Relaxed structures from a DFT study of the Σ3 (111)[1-10] symmetric tilt grain boundary in rock-salt TiN

They can include metastable forms and reference structures, such as a clean host or a free molecule. Learned potentials proposed many of the starting structures, and made any amorphous part.

One form of the boundary (TiN), relaxed in r2SCAN:
{"group": "P6_3/mmc", "cell": {"a": 2.993, "c": 24.616}, "sites": [["N", "2a", 0, 0, 0], ["N", "4f", "1/3", "2/3", 0.0996], ["N", "4f", "1/3", "2/3", 0.6974], ["Ti", "2c", "1/3", "2/3", 0.25], ["Ti", "4e", 0, 0, 0.1492], ["Ti", "4f", "1/3", "2/3", 0.5492]]}

The boundary's supercell (90 N and 90 Ti atoms), relaxed in r2SCAN:
180
Lattice="8.9778 0 0 4.4889 7.775 0 0 0 24.6156" pbc="T T T"
N 2.244 1.296 0.594
N 5.237 1.296 0.594
N 8.23 1.296 0.594
N 3.741 3.888 0.594
N 6.733 3.888 0.594
N 9.726 3.888 0.594
N 5.237 6.479 0.594
N 8.23 6.479 0.594
N 11.222 6.479 0.594
Ti 3.741 2.16 1.807
Ti 6.733 2.16 1.807
Ti 9.726 2.16 1.807
Ti 5.237 4.752 1.807
Ti 8.23 4.752 1.807
Ti 11.222 4.752 1.807
Ti 6.733 7.343 1.807
Ti 9.726 7.343 1.807
Ti 12.718 7.343 1.807
N 0.748 0.432 3.043
N 3.741 0.432 3.043
N 6.733 0.432 3.043
N 2.244 3.024 3.043
N 5.237 3.024 3.043
N 8.23 3.024 3.043
N 3.741 5.615 3.043
N 6.733 5.615 3.043
N 9.726 5.615 3.043
Ti 2.244 1.296 4.263
Ti 5.237 1.296 4.263
Ti 8.23 1.296 4.263
Ti 3.74 3.887 4.263
Ti 6.733 3.887 4.263
Ti 9.726 3.888 4.263
Ti 5.237 6.479 4.263
Ti 8.23 6.479 4.263
Ti 11.222 6.479 4.263
N 3.741 2.16 5.455
N 6.733 2.16 5.455
N 9.726 2.16 5.455
N 5.237 4.751 5.455
N 8.23 4.751 5.455
N 11.222 4.751 5.455
N 6.733 7.343 5.455
N 9.726 7.343 5.455
N 12.718 7.343 5.455
Ti 0.748 0.432 6.748
Ti 3.741 0.432 6.748
Ti 6.733 0.432 6.748
Ti 2.244 3.024 6.748
Ti 5.237 3.023 6.748
Ti 8.23 3.023 6.748
Ti 3.741 5.615 6.748
Ti 6.733 5.615 6.748
Ti 9.726 5.615 6.748
N 3.741 2.16 8.041
N 6.733 2.16 8.041
N 9.726 2.16 8.041
N 5.237 4.751 8.041
N 8.23 4.751 8.041
N 11.222 4.751 8.041
N 6.733 7.343 8.041
N 9.726 7.343 8.041
N 12.718 7.343 8.041
Ti 2.244 1.295 9.233
Ti 5.237 1.296 9.233
Ti 8.23 1.296 9.233
Ti 3.741 3.887 9.233
Ti 6.733 3.887 9.233
Ti 9.726 3.887 9.233
Ti 5.237 6.479 9.233
Ti 8.23 6.479 9.233
Ti 11.222 6.479 9.233
N 0.748 0.432 10.453
N 3.741 0.432 10.453
N 6.733 0.432 10.453
N 2.244 3.023 10.453
N 5.237 3.023 10.453
N 8.23 3.023 10.453
N 3.741 5.615 10.453
N 6.733 5.615 10.453
N 9.726 5.615 10.453
Ti 3.741 2.16 11.688
Ti 6.733 2.16 11.688
Ti 9.726 2.16 11.688
Ti 5.237 4.751 11.688
Ti 8.23 4.751 11.688
Ti 11.222 4.751 11.688
Ti 6.733 7.343 11.688
Ti 9.726 7.343 11.688
Ti 12.719 7.343 11.688
N 2.245 1.296 12.902
N 5.237 1.296 12.902
N 8.23 1.296 12.902
N 3.741 3.887 12.902
N 6.733 3.887 12.902
N 9.726 3.887 12.902
N 5.237 6.479 12.902
N 8.23 6.479 12.902
N 11.222 6.479 12.902
Ti 0.748 0.432 14.115
Ti 3.741 0.432 14.115
Ti 6.734 0.432 14.115
Ti 2.245 3.023 14.115
Ti 5.237 3.023 14.115
Ti 8.23 3.023 14.115
Ti 3.741 5.615 14.115
Ti 6.733 5.615 14.115
Ti 9.726 5.615 14.115
N 3.741 2.16 15.35
N 6.733 2.16 15.35
N 9.726 2.16 15.35
N 5.237 4.751 15.35
N 8.23 4.751 15.35
N 11.222 4.751 15.35
N 6.733 7.343 15.35
N 9.726 7.343 15.35
N 12.719 7.343 15.35
Ti 2.245 1.296 16.571
Ti 5.237 1.296 16.571
Ti 8.23 1.296 16.57
Ti 3.741 3.887 16.571
Ti 6.733 3.888 16.57
Ti 9.726 3.888 16.57
Ti 5.237 6.479 16.57
Ti 8.23 6.479 16.57
Ti 11.222 6.479 16.571
N 0.748 0.432 17.763
N 3.741 0.432 17.763
N 6.733 0.432 17.762
N 2.245 3.024 17.763
N 5.237 3.024 17.762
N 8.23 3.024 17.763
N 3.741 5.615 17.763
N 6.734 5.615 17.762
N 9.726 5.615 17.763
Ti 3.741 2.16 19.056
Ti 6.733 2.16 19.056
Ti 9.726 2.16 19.055
Ti 5.237 4.752 19.055
Ti 8.23 4.752 19.056
Ti 11.222 4.751 19.056
Ti 6.733 7.343 19.056
Ti 9.726 7.343 19.055
Ti 12.719 7.343 19.056
N 0.748 0.432 20.349
N 3.741 0.432 20.349
N 6.733 0.432 20.349
N 2.245 3.024 20.349
N 5.237 3.024 20.349
N 8.23 3.024 20.349
N 3.741 5.615 20.349
N 6.733 5.615 20.349
N 9.726 5.615 20.349
Ti 2.244 1.296 21.541
Ti 5.237 1.296 21.541
Ti 8.23 1.296 21.54
Ti 3.741 3.888 21.541
Ti 6.733 3.888 21.541
Ti 9.726 3.888 21.541
Ti 5.237 6.479 21.541
Ti 8.23 6.479 21.541
Ti 11.222 6.48 21.541
N 3.741 2.16 22.761
N 6.733 2.16 22.761
N 9.726 2.16 22.761
N 5.237 4.752 22.761
N 8.23 4.752 22.761
N 11.222 4.752 22.761
N 6.733 7.343 22.761
N 9.726 7.343 22.761
N 12.719 7.343 22.761
Ti 0.748 0.432 23.996
Ti 3.741 0.432 23.996
Ti 6.733 0.432 23.996
Ti 2.244 3.024 23.996
Ti 5.237 3.024 23.996
Ti 8.23 3.024 23.996
Ti 3.741 5.615 23.996
Ti 6.733 5.615 23.996
Ti 9.726 5.615 23.996

The cleaved cell (10 N and 10 Ti atoms, net moment 0.6 μB), relaxed in r2SCAN with forces of up to 0.12 eV/Å left:
20
Lattice="2.9926 0 0 1.4963 2.5917 0 0 0 37.6156" pbc="T T F"
Ti 0.747 0.435 7.318
N 3.739 2.163 8.435
Ti 2.243 1.299 9.653
N 0.747 0.435 10.898
Ti 3.739 2.163 12.148
N 2.243 1.299 13.333
Ti 0.747 0.435 14.543
N 3.739 2.163 15.796
Ti 2.243 1.299 17.011
N 0.747 0.435 18.195
Ti 3.739 2.163 19.49
N 0.747 0.435 20.784
Ti 2.243 1.299 21.975
N 3.739 2.163 23.186
Ti 0.747 0.435 24.423
N 2.243 1.299 25.648
Ti 3.739 2.163 26.878
N 0.747 0.435 28.001
Ti 2.243 1.299 29.542
N 3.739 2.163 30.298

The cleaved cell (10 N and 10 Ti atoms, net moment 0.6 μB), relaxed in r2SCAN with forces of up to 0.12 eV/Å left:
20
Lattice="2.9926 0 0 1.4963 2.5917 0 0 0 37.6156" pbc="T T F"
N 3.739 2.163 7.315
Ti 2.243 1.299 8.071
N 0.747 0.435 9.613
Ti 3.739 2.163 10.736
N 2.243 1.299 11.966
Ti 0.747 0.435 13.191
N 3.739 2.163 14.428
Ti 2.243 1.299 15.639
N 0.747 0.435 16.831
Ti 3.739 2.163 18.125
N 0.747 0.435 19.421
Ti 2.243 1.299 20.605
N 3.739 2.163 21.821
Ti 0.747 0.435 23.074
N 2.243 1.299 24.284
Ti 3.739 2.163 25.469
N 0.747 0.435 26.72
Ti 2.243 1.299 27.965
N 3.739 2.163 29.183
Ti 0.747 0.435 30.3
